Relaxed surfaces of Zr8C4N3 (C2/m)

Miller indices refer to the conventional cell with roughly a = 9.3 Å, b = 9.4 Å, c = 6.6 Å, beta = 134.9°. A slab's termination, or an adsorbate's site, needn't be the most stable one. Unless it was free, the lattice is the bulk crystal's, which may come from another functional.

A (001) slab (12 C, 9 N and 24 Zr atoms), relaxed in r2SCAN with the first 15 atoms held:
45
Lattice="6.5852 0 0 -0.0069 6.5852 0 0 0 26.7251" pbc="T T F"
C 3.297 0.005 12.167
Zr 1.685 1.687 12.172
Zr 4.901 1.691 12.167
C 0.001 3.297 12.167
C 3.294 3.297 12.167
Zr 1.686 4.903 12.167
Zr 4.902 4.907 12.162
Zr 3.297 3.3 14.433
N 1.651 1.653 14.498
N 4.944 1.653 14.498
Zr 6.576 3.312 14.498
N 1.648 4.946 14.498
C 4.941 4.946 14.498
Zr 3.305 6.58 14.498
Zr 0.006 0.006 14.563
C 6.574 3.298 7.484
C 3.291 6.577 7.484
Zr 1.601 1.602 7.59
Zr 4.985 1.597 7.629
Zr 1.591 4.987 7.629
Zr 4.977 4.982 7.626
C 6.573 6.58 7.562
Zr 0.008 0.008 9.844
C 1.645 1.647 9.816
N 4.941 1.647 9.817
N 1.641 4.942 9.817
N 4.94 4.945 9.796
Zr 3.281 0.015 9.87
Zr 0.011 3.281 9.87
Zr 3.285 3.288 9.886
C 0.01 0.01 16.833
Zr 1.619 1.621 16.799
Zr 4.994 1.609 16.804
Zr 1.604 4.995 16.804
Zr 4.981 4.986 16.816
C 3.3 0.011 16.88
C 0.008 3.3 16.88
Zr 0.016 0.016 19.062
Zr 3.299 0.016 19.056
Zr 0.013 3.299 19.056
Zr 3.294 3.297 19.133
C 1.669 1.671 19.221
N 4.933 1.674 19.155
N 1.669 4.935 19.155
N 4.929 4.934 19.194

A (20-1) slab (12 C, 9 N and 24 Zr atoms), relaxed in r2SCAN with the first 15 atoms held:
45
Lattice="6.5908 0 0 -0.0044 6.5908 0 0 0 26.6872" pbc="T T F"
Zr 1.692 1.684 12.155
Zr 4.901 1.689 12.156
N 0.002 3.291 12.155
C 3.298 3.291 12.155
Zr 1.695 4.893 12.154
Zr 4.904 4.898 12.155
N 3.296 6.586 12.155
Zr 3.296 3.292 14.431
Zr 3.315 0.005 14.482
C 1.653 1.641 14.482
C 4.949 1.641 14.482
Zr 6.583 3.276 14.482
N 1.651 4.936 14.482
C 4.947 4.936 14.482
Zr 0.006 6.58 14.533
N 3.304 0.008 7.518
C 6.587 0.004 7.504
N 6.581 3.287 7.518
Zr 1.594 1.594 7.606
Zr 5.003 1.587 7.645
Zr 1.586 5.002 7.612
Zr 4.994 4.996 7.606
C 1.647 1.644 9.804
N 4.946 1.644 9.805
C 1.647 4.941 9.825
C 4.943 4.942 9.804
Zr -0.001 6.588 9.837
Zr 0.015 3.309 9.87
Zr 3.293 3.296 9.866
Zr 3.277 6.574 9.87
Zr 1.621 1.6 16.797
Zr 4.997 1.593 16.792
Zr 1.61 4.977 16.792
Zr 4.987 4.968 16.797
C 0.006 6.581 16.833
N 0.01 3.285 16.856
N 3.301 6.579 16.856
Zr 0.014 3.283 19.021
Zr 3.303 6.574 19.021
N 4.94 1.65 19.106
C 1.674 4.913 19.127
Zr 0.01 6.577 19.086
C 1.675 1.645 19.163
Zr 3.308 3.281 19.227
C 4.942 4.915 19.163

A (010) slab (12 C, 9 N and 24 Zr atoms), relaxed in r2SCAN with the first 15 atoms held:
45
Lattice="6.5828 0 0 -0.0113 6.5919 0 0 0 26.7046" pbc="T T F"
Zr 3.291 0 12.199
C 1.643 1.648 12.216
N 4.934 1.648 12.216
Zr -0.006 3.296 12.234
Zr 3.286 3.296 12.159
N 1.637 4.944 12.216
C 4.929 4.944 12.216
Zr 0 0 12.274
C 0 0 14.546
N 3.291 0 14.546
Zr 1.61 1.608 14.546
Zr 4.981 1.603 14.546
C -0.006 3.296 14.546
Zr 1.59 4.989 14.546
Zr 4.961 4.984 14.546
Zr 0 0 7.542
C 1.625 1.642 7.491
C 4.946 4.949 7.491
N 4.958 1.639 7.591
Zr 3.286 3.296 7.634
N 1.613 4.953 7.591
Zr 3.291 0 7.653
Zr -0.006 3.296 7.668
C 3.291 0 9.846
N -0.006 3.296 9.821
Zr 1.672 1.681 9.901
Zr 4.879 1.696 9.911
C 3.286 3.296 9.874
Zr 1.692 4.896 9.911
Zr 4.899 4.911 9.901
Zr 0 0 16.832
Zr 3.291 0 16.847
Zr -0.006 3.296 16.826
N 4.932 1.647 16.882
C 1.645 1.65 16.905
Zr 3.286 3.296 16.865
N 1.639 4.945 16.882
C 4.926 4.942 16.905
Zr 1.686 1.697 19.111
Zr 4.878 1.706 19.066
Zr 1.694 4.886 19.066
Zr 4.885 4.895 19.111
C 3.291 0 19.216
N -0.006 3.296 19.204
C 3.286 3.296 19.175
